Relaxed crystal structures

Ba2LaOsO6 (C2/m), relaxed in r2SCAN:
{"group": "C2/m", "cell": {"a": 10.484, "b": 6.044, "c": 6.112, "beta": 125.23}, "sites": [["Ba", "4i", 0.2478, 0, 0.7445], ["La", "2a", 0, 0, 0], ["Os", "2d", 0, 0.5, 0.5], ["O", "4i", 0.2735, 0, 0.2214], ["O", "8j", 0.0278, 0.2707, 0.3024]]}

Ca2MgOsO6 (P21/c), relaxed in r2SCAN:
{"group": "P2_1/n", "cell": {"a": 5.385, "b": 5.542, "c": 7.667, "beta": 89.75}, "sites": [["Ca", "4e", 0.987, 0.0532, 0.2478], ["Mg", "2c", 0.5, 0, 0.5], ["Os", "2b", 0.5, 0, 0], ["O", "4e", 0.0872, 0.4744, 0.2585], ["O", "4e", 0.6912, 0.2841, 0.0473], ["O", "4e", 0.7115, 0.3025, 0.4546]]}

Na2OsSbO6 (P21/c), relaxed in r2SCAN:
{"group": "P2_1/c", "cell": {"a": 7.652, "b": 5.341, "c": 5.409, "beta": 89.85}, "sites": [["Na", "4e", 0.2419, 0.9908, 0.0387], ["Os", "2c", 0, 0.5, 0], ["Sb", "2d", 0.5, 0.5, 0], ["O", "4e", 0.2497, 0.0891, 0.4772], ["O", "4e", 0.0388, 0.7151, 0.2832], ["O", "4e", 0.4516, 0.6986, 0.2991]]}

K2OsTaO6 (P4/mmm), relaxed in r2SCAN:
{"group": "P4/mmm", "cell": {"a": 3.936, "c": 7.905}, "sites": [["K", "2h", 0.5, 0.5, 0.2458], ["Os", "1a", 0, 0, 0], ["Ta", "1b", 0, 0, 0.5], ["O", "2f", 0, 0.5, 0], ["O", "2e", 0, 0.5, 0.5], ["O", "2g", 0, 0, 0.2484]]}

Li2OsTaO6 (Pc), relaxed in r2SCAN:
{"group": "Pc", "cell": {"a": 7.45, "b": 5.082, "c": 5.389, "beta": 85.38}, "sites": [["Li", "2a", 0.28, 0.7499, 0.56], ["Li", "2a", 0.7855, 0.7491, 0.5535], ["Os", "2a", 0.9996, 0.7514, 0.9789], ["Ta", "2a", 0.4995, 0.7516, -0.0046], ["O", "2a", 0.9292, 0.945, 0.2824], ["O", "2a", 0.0529, 0.4402, 0.1683], ["O", "2a", 0.2435, 0.8788, 0.9649], ["O", "2a", 0.5512, 0.077, 0.1541], ["O", "2a", 0.4225, 0.5582, 0.2897], ["O", "2a", 0.746, 0.6274, 0.9733]]}

Na2OsTaO6 (P21/m), relaxed in r2SCAN:
{"group": "P2_1/m", "cell": {"a": 5.464, "b": 7.667, "c": 5.415, "beta": 89.91}, "sites": [["Na", "2e", 0.0261, 0.25, 0.9949], ["Na", "2e", 0.4713, 0.75, 0.4965], ["Os", "2c", 0, 0, 0.5], ["Ta", "2b", 0.5, 0, 0], ["O", "2e", 0.4843, 0.25, 0.0686], ["O", "2e", 0.0091, 0.75, 0.5616], ["O", "4f", 0.2867, 0.0317, 0.7093], ["O", "4f", 0.2098, 0.9655, 0.2121]]}

K2OsTaO6 (P4/mmm), relaxed in r2SCAN:
{"group": "P4/mmm", "cell": {"a": 5.581, "c": 3.928}, "sites": [["K", "2e", 0, 0.5, 0.5], ["Os", "1a", 0, 0, 0], ["Ta", "1c", 0.5, 0.5, 0], ["O", "1b", 0, 0, 0.5], ["O", "1d", 0.5, 0.5, 0.5], ["O", "4j", 0.2482, 0.2482, 0]]}

K2OsNbO6 (P4/mmm), relaxed in r2SCAN:
{"group": "P4/mmm", "cell": {"a": 5.583, "c": 3.928}, "sites": [["K", "2e", 0, 0.5, 0.5], ["Os", "1a", 0, 0, 0], ["Nb", "1c", 0.5, 0.5, 0], ["O", "1b", 0, 0, 0.5], ["O", "1d", 0.5, 0.5, 0.5], ["O", "4j", 0.2476, 0.2476, 0]]}
